Relaxed point defects in Rh (Fm-3m)

Each is one defect in a periodic cell, named by the atoms that it adds and removes. Nearby atoms may have rearranged, and its site needn't be the most stable one. Unless it was free, the lattice is the bulk crystal's, which may come from another functional.

One Rh vacancy (Rh47), relaxed in r2SCAN+rVV10:
47
Lattice="-3.7876 7.5751 3.7876 7.5751 -3.7876 3.7876 1.8938 7.5751 -5.6814" pbc="T T T"
Rh 1.893 5.71 -3.814
Rh 1.893 3.789 -1.899
Rh 5.697 3.789 -1.895
Rh 7.609 5.644 -1.894
Rh 3.79 5.681 -1.9
Rh 1.888 7.578 -1.902
Rh 5.681 7.573 -1.893
Rh -0.001 9.473 -1.902
Rh 1.869 1.876 -0.008
Rh 5.681 1.895 0.001
Rh -0.004 3.771 0.005
Rh 3.788 3.782 0
Rh 7.601 3.786 -0.028
Rh 1.894 5.675 -0.005
Rh 5.677 5.675 0.004
Rh -0.006 7.577 -0.002
Rh 3.787 7.581 -0.004
Rh -1.894 9.475 0.005
Rh 1.902 9.471 -0.004
Rh 0.002 11.366 0.002
Rh 3.788 -1.894 1.894
Rh 1.859 0.002 1.86
Rh 5.679 -0.004 1.892
Rh 0 1.86 1.859
Rh 3.779 1.892 1.898
Rh 7.575 1.888 1.889
Rh -1.894 3.788 1.894
Rh 1.895 3.782 1.897
Rh 5.687 3.786 1.895
Rh 0.004 5.688 1.89
Rh 3.787 5.688 1.899
Rh -1.92 7.577 1.921
Rh 1.893 7.581 1.894
Rh 5.685 7.592 1.889
Rh 0.001 9.468 1.893
Rh 3.812 9.487 1.902
Rh 1.894 1.894 3.788
Rh 5.682 1.889 3.796
Rh 0 3.789 3.787
Rh 3.793 3.785 3.796
Rh -1.928 5.718 3.788
Rh 1.891 5.681 3.793
Rh -0.016 7.574 3.789
Rh 3.788 7.573 3.793
Rh 3.788 1.927 5.716
Rh 1.928 3.785 5.715
Rh 3.788 5.652 5.708
